Relaxed structures from a DFT study of the reaction GeH4(g) → GeH3* + H* (dissociative adsorption) at the two atoms of one dimer (bare Si and bare Si) on clean Si(001)-2×1, with one Ga atom in the nearest like top site that isn't bonded to the site

They can include metastable forms and reference structures, such as a clean host or a free molecule. Learned potentials proposed many of the starting structures, and made any amorphous part.

A slab (GaGeH36Si111, net moment 1 μB), relaxed in r2SCAN+rVV10 with the first 64 atoms held:
149
Lattice="15.3748 0 0 0 15.3748 0 0 0 25" pbc="T T F"
H 1.922 0.789 6
H 5.766 0.789 6
H 9.609 0.789 6
H 13.453 0.789 6
H 1.922 3.055 6
H 5.766 3.055 6
H 9.609 3.055 6
H 13.453 3.055 6
H 1.922 4.633 6
H 5.766 4.633 6
H 9.609 4.633 6
H 13.453 4.633 6
H 1.922 6.899 6
H 5.766 6.899 6
H 9.609 6.899 6
H 13.453 6.899 6
H 1.922 8.476 6
H 5.766 8.476 6
H 9.609 8.476 6
H 13.453 8.476 6
H 1.922 10.742 6
H 5.766 10.742 6
H 9.609 10.742 6
H 13.453 10.742 6
H 1.922 12.32 6
H 5.766 12.32 6
H 9.609 12.32 6
H 13.453 12.32 6
H 1.922 14.586 6
H 5.766 14.586 6
H 9.609 14.586 6
H 13.453 14.586 6
Si 1.922 1.922 6.968
Si 5.766 1.922 6.968
Si 9.609 1.922 6.968
Si 13.453 1.922 6.968
Si 1.922 5.766 6.968
Si 5.766 5.766 6.968
Si 9.609 5.766 6.968
Si 13.453 5.766 6.968
Si 1.922 9.609 6.968
Si 5.766 9.609 6.968
Si 9.609 9.609 6.968
Si 13.453 9.609 6.968
Si 1.922 13.453 6.968
Si 5.766 13.453 6.968
Si 9.609 13.453 6.968
Si 13.453 13.453 6.968
Si 0 1.922 8.327
Si 3.844 1.922 8.327
Si 7.687 1.922 8.327
Si 11.531 1.922 8.327
Si 0 5.766 8.327
Si 3.844 5.766 8.327
Si 7.687 5.766 8.327
Si 11.531 5.766 8.327
Si 0 9.609 8.327
Si 3.844 9.609 8.327
Si 7.687 9.609 8.327
Si 11.531 9.609 8.327
Si 0 13.453 8.327
Si 3.844 13.453 8.327
Si 7.687 13.453 8.327
Si 11.531 13.453 8.327
Si 7.675 0 9.69
Si 11.585 0.002 9.69
Si 3.864 3.842 9.685
Si 7.641 3.843 9.689
Si 11.553 3.844 9.691
Si 15.317 3.845 9.682
Si 3.899 7.693 9.67
Si 7.675 7.687 9.688
Si 11.584 7.685 9.69
Si 15.358 7.69 9.679
Si 3.858 11.533 9.684
Si 7.62 11.532 9.679
Si 11.548 11.531 9.687
Si 15.315 11.531 9.682
Si 3.897 15.369 9.673
Si 15.357 15.372 9.679
Si 1.897 3.846 10.944
Si 1.951 7.69 10.933
Si 1.893 11.53 10.945
Si 9.573 11.532 10.936
Si 1.947 15.372 10.938
Si 9.636 0.014 10.972
Si 9.592 3.845 10.965
Si 9.634 7.675 10.971
Si 5.747 3.84 11.134
Si 13.437 3.847 11.144
Si 5.781 7.705 11.115
Si 13.483 7.692 11.131
Si 5.735 11.534 11.138
Si 13.43 11.529 11.14
Si 5.78 15.355 11.12
Si 13.485 15.37 11.133
Si 1.921 1.918 12.263
Si 9.638 1.939 12.317
Si 1.921 5.771 12.261
Si 9.634 5.751 12.318
Si 1.924 9.608 12.262
Si 9.604 9.616 12.275
Si 9.607 13.447 12.278
Si 1.921 13.454 12.27
Si 5.733 1.894 12.513
Si 13.467 1.91 12.537
Si 5.724 5.787 12.503
Si 13.472 5.783 12.542
Si 5.757 9.615 12.542
Si 13.464 9.608 12.546
Si 13.46 13.449 12.545
Si 5.763 13.45 12.554
Si 3.73 1.806 13.796
Si 7.726 1.866 13.788
Si 11.468 1.859 13.814
Si 0.11 2.023 13.795
Si 0.129 5.68 13.784
Si 7.712 5.803 13.78
Si 11.467 5.832 13.812
Si 3.73 5.894 13.792
Si 3.736 9.49 13.8
Si 11.434 9.523 13.796
Si 0.128 9.697 13.784
Si 7.777 9.758 13.807
Si 0.107 13.341 13.809
Si 7.787 13.31 13.821
Si 3.733 13.555 13.806
Si 11.438 13.55 13.804
Si 2.868 3.853 14.51
Si 8.697 7.758 14.489
Si 2.853 11.519 14.528
Si 10.541 11.537 14.545
Si 8.737 15.298 14.512
Si 0.992 15.371 14.539
Ga 8.67 3.839 14.715
Si 0.952 7.69 14.693
Si 11.048 3.847 14.988
Si 10.947 0.006 15.235
Si 0.647 3.851 15.226
Si 10.9 7.689 15.205
Si 0.63 11.512 15.245
Si 3.274 7.689 15.305
Si 8.314 11.528 15.293
Si 3.216 15.372 15.264
H 0.444 7.77 16.391
H 13.312 7.803 16.428
Ge 14.524 7.525 17.302
H 14.648 6.08 17.742
H 14.721 8.526 18.425

A slab (GaGeH36Si111, net moment 1 μB), relaxed in r2SCAN+rVV10 with the first 64 atoms held:
149
Lattice="15.3748 0 0 0 15.3748 0 0 0 25" pbc="T T F"
H 1.922 0.789 6
H 5.766 0.789 6
H 9.609 0.789 6
H 13.453 0.789 6
H 1.922 3.055 6
H 5.766 3.055 6
H 9.609 3.055 6
H 13.453 3.055 6
H 1.922 4.633 6
H 5.766 4.633 6
H 9.609 4.633 6
H 13.453 4.633 6
H 1.922 6.899 6
H 5.766 6.899 6
H 9.609 6.899 6
H 13.453 6.899 6
H 1.922 8.476 6
H 5.766 8.476 6
H 9.609 8.476 6
H 13.453 8.476 6
H 1.922 10.742 6
H 5.766 10.742 6
H 9.609 10.742 6
H 13.453 10.742 6
H 1.922 12.32 6
H 5.766 12.32 6
H 9.609 12.32 6
H 13.453 12.32 6
H 1.922 14.586 6
H 5.766 14.586 6
H 9.609 14.586 6
H 13.453 14.586 6
Si 1.922 1.922 6.968
Si 5.766 1.922 6.968
Si 9.609 1.922 6.968
Si 13.453 1.922 6.968
Si 1.922 5.766 6.968
Si 5.766 5.766 6.968
Si 9.609 5.766 6.968
Si 13.453 5.766 6.968
Si 1.922 9.609 6.968
Si 5.766 9.609 6.968
Si 9.609 9.609 6.968
Si 13.453 9.609 6.968
Si 1.922 13.453 6.968
Si 5.766 13.453 6.968
Si 9.609 13.453 6.968
Si 13.453 13.453 6.968
Si 0 1.922 8.327
Si 3.844 1.922 8.327
Si 7.687 1.922 8.327
Si 11.531 1.922 8.327
Si 0 5.766 8.327
Si 3.844 5.766 8.327
Si 7.687 5.766 8.327
Si 11.531 5.766 8.327
Si 0 9.609 8.327
Si 3.844 9.609 8.327
Si 7.687 9.609 8.327
Si 11.531 9.609 8.327
Si 0 13.453 8.327
Si 3.844 13.453 8.327
Si 7.687 13.453 8.327
Si 11.531 13.453 8.327
Si 11.586 0.001 9.691
Si 15.352 0 9.69
Si 3.868 3.843 9.687
Si 7.643 3.846 9.691
Si 11.551 3.844 9.689
Si 15.319 3.841 9.673
Si 3.898 7.691 9.675
Si 7.657 7.688 9.679
Si 11.571 7.686 9.688
Si 15.352 7.688 9.682
Si 3.867 11.532 9.684
Si 7.631 11.529 9.686
Si 11.551 11.531 9.682
Si 15.322 11.535 9.673
Si 3.904 15.371 9.677
Si 7.682 15.373 9.694
Si 1.952 0.001 10.94
Si 1.894 3.839 10.936
Si 1.946 7.688 10.937
Si 1.897 11.533 10.937
Si 9.588 11.536 10.95
Si 9.643 0.017 10.978
Si 9.594 3.837 10.97
Si 9.609 7.668 10.952
Si 13.474 0.011 11.15
Si 5.75 3.839 11.141
Si 13.444 3.827 11.127
Si 5.777 7.695 11.13
Si 13.469 7.68 11.13
Si 5.742 11.534 11.144
Si 13.438 11.551 11.12
Si 5.789 15.366 11.127
Si 1.92 1.921 12.271
Si 9.66 1.932 12.322
Si 1.919 5.764 12.259
Si 9.6 5.767 12.305
Si 1.924 9.611 12.261
Si 9.566 9.595 12.258
Si 9.613 13.45 12.295
Si 1.924 13.452 12.265
Si 5.762 1.903 12.53
Si 5.749 5.775 12.528
Si 13.462 5.754 12.521
Si 5.761 9.612 12.55
Si 13.493 9.624 12.501
Si 13.456 13.456 12.55
Si 13.429 1.925 12.567
Si 5.77 13.455 12.554
Si 11.461 9.634 13.719
Si 3.744 1.811 13.797
Si 7.765 1.91 13.801
Si 0.095 2.032 13.796
Si 0.102 5.648 13.788
Si 11.46 5.575 13.784
Si 7.743 5.762 13.801
Si 3.732 5.873 13.79
Si 3.733 9.506 13.8
Si 0.112 9.725 13.799
Si 7.788 9.719 13.803
Si 7.79 13.338 13.826
Si 0.109 13.352 13.799
Si 3.739 13.561 13.804
Si 11.446 13.581 13.835
Si 11.43 1.984 13.866
Si 0.987 0.01 14.534
Si 2.86 3.84 14.529
Si 0.979 7.681 14.516
Si 2.851 11.535 14.54
Si 10.481 11.591 14.549
Si 8.736 15.331 14.52
Si 10.712 7.619 14.622
Ga 8.839 3.84 14.763
Si 8.37 7.722 14.861
Si 10.945 0.061 15.221
Si 3.198 7.686 15.247
Si 3.212 0.003 15.257
Si 0.633 3.842 15.254
Si 0.621 11.538 15.265
Si 8.267 11.522 15.27
Si 11.181 3.833 15.371
H 13.554 6.564 16.393
H 11.29 7.586 16.373
H 13.219 9.023 16.897
Ge 12.716 7.605 17.107
H 12.422 7.276 18.558

A slab (GaGeH36Si111, net moment 1 μB), relaxed in r2SCAN+rVV10 with the first 64 atoms held:
149
Lattice="15.3748 0 0 0 15.3748 0 0 0 25" pbc="T T F"
H 1.922 0.789 6
H 5.766 0.789 6
H 9.609 0.789 6
H 13.453 0.789 6
H 1.922 3.055 6
H 5.766 3.055 6
H 9.609 3.055 6
H 13.453 3.055 6
H 1.922 4.633 6
H 5.766 4.633 6
H 9.609 4.633 6
H 13.453 4.633 6
H 1.922 6.899 6
H 5.766 6.899 6
H 9.609 6.899 6
H 13.453 6.899 6
H 1.922 8.476 6
H 5.766 8.476 6
H 9.609 8.476 6
H 13.453 8.476 6
H 1.922 10.742 6
H 5.766 10.742 6
H 9.609 10.742 6
H 13.453 10.742 6
H 1.922 12.32 6
H 5.766 12.32 6
H 9.609 12.32 6
H 13.453 12.32 6
H 1.922 14.586 6
H 5.766 14.586 6
H 9.609 14.586 6
H 13.453 14.586 6
Si 1.922 1.922 6.968
Si 5.766 1.922 6.968
Si 9.609 1.922 6.968
Si 13.453 1.922 6.968
Si 1.922 5.766 6.968
Si 5.766 5.766 6.968
Si 9.609 5.766 6.968
Si 13.453 5.766 6.968
Si 1.922 9.609 6.968
Si 5.766 9.609 6.968
Si 9.609 9.609 6.968
Si 13.453 9.609 6.968
Si 1.922 13.453 6.968
Si 5.766 13.453 6.968
Si 9.609 13.453 6.968
Si 13.453 13.453 6.968
Si 0 1.922 8.327
Si 3.844 1.922 8.327
Si 7.687 1.922 8.327
Si 11.531 1.922 8.327
Si 0 5.766 8.327
Si 3.844 5.766 8.327
Si 7.687 5.766 8.327
Si 11.531 5.766 8.327
Si 0 9.609 8.327
Si 3.844 9.609 8.327
Si 7.687 9.609 8.327
Si 11.531 9.609 8.327
Si 0 13.453 8.327
Si 3.844 13.453 8.327
Si 7.687 13.453 8.327
Si 11.531 13.453 8.327
Si 7.681 -0.001 9.693
Si 11.586 0.001 9.691
Si 15.351 0 9.69
Si 3.868 3.843 9.688
Si 7.644 3.846 9.692
Si 11.551 3.844 9.689
Si 15.319 3.841 9.673
Si 3.898 7.691 9.675
Si 7.658 7.688 9.679
Si 11.571 7.686 9.689
Si 15.352 7.688 9.682
Si 3.867 11.532 9.684
Si 7.631 11.529 9.685
Si 11.551 11.532 9.682
Si 15.322 11.535 9.673
Si 3.902 15.371 9.677
Si 1.951 0 10.94
Si 1.894 3.839 10.937
Si 1.946 7.687 10.936
Si 1.897 11.533 10.937
Si 9.589 11.535 10.949
Si 9.641 0.017 10.976
Si 9.594 3.839 10.97
Si 9.61 7.669 10.954
Si 5.751 3.84 11.141
Si 13.444 3.827 11.127
Si 5.778 7.694 11.129
Si 13.469 7.681 11.131
Si 5.742 11.533 11.143
Si 13.438 11.551 11.122
Si 5.788 15.366 11.126
Si 13.474 0.01 11.151
Si 1.919 1.921 12.271
Si 9.659 1.932 12.32
Si 1.92 5.764 12.259
Si 9.6 5.768 12.307
Si 1.926 9.61 12.26
Si 9.567 9.596 12.26
Si 9.609 13.45 12.292
Si 1.923 13.452 12.267
Si 5.761 1.903 12.529
Si 5.751 5.775 12.529
Si 13.462 5.753 12.522
Si 5.764 9.61 12.548
Si 13.494 9.626 12.504
Si 13.429 1.925 12.567
Si 5.769 13.456 12.552
Si 13.456 13.455 12.553
Si 11.461 9.637 13.721
Si 3.743 1.81 13.796
Si 7.763 1.91 13.799
Si 0.094 2.031 13.798
Si 0.102 5.648 13.789
Si 11.459 5.575 13.784
Si 7.744 5.765 13.803
Si 3.733 5.873 13.789
Si 3.737 9.504 13.798
Si 0.117 9.726 13.8
Si 7.788 9.718 13.804
Si 0.111 13.348 13.804
Si 7.787 13.337 13.824
Si 3.74 13.562 13.803
Si 11.44 13.581 13.831
Si 11.428 1.984 13.864
Si 0.988 0.009 14.536
Si 2.86 3.84 14.529
Si 0.982 7.681 14.517
Si 2.86 11.533 14.539
Si 8.733 15.331 14.519
Si 10.714 7.621 14.622
Si 10.473 11.592 14.551
Ga 8.837 3.84 14.762
Si 8.372 7.723 14.867
Si 10.942 0.06 15.217
Si 3.202 7.685 15.248
Si 3.214 0.002 15.259
Si 0.634 3.843 15.254
Si 0.632 11.534 15.269
Si 8.258 11.524 15.272
Si 11.177 3.832 15.369
H 11.319 7.599 16.373
H 13.492 6.394 16.463
H 13.37 8.912 16.727
Ge 12.758 7.567 17.08
H 12.468 7.407 18.561
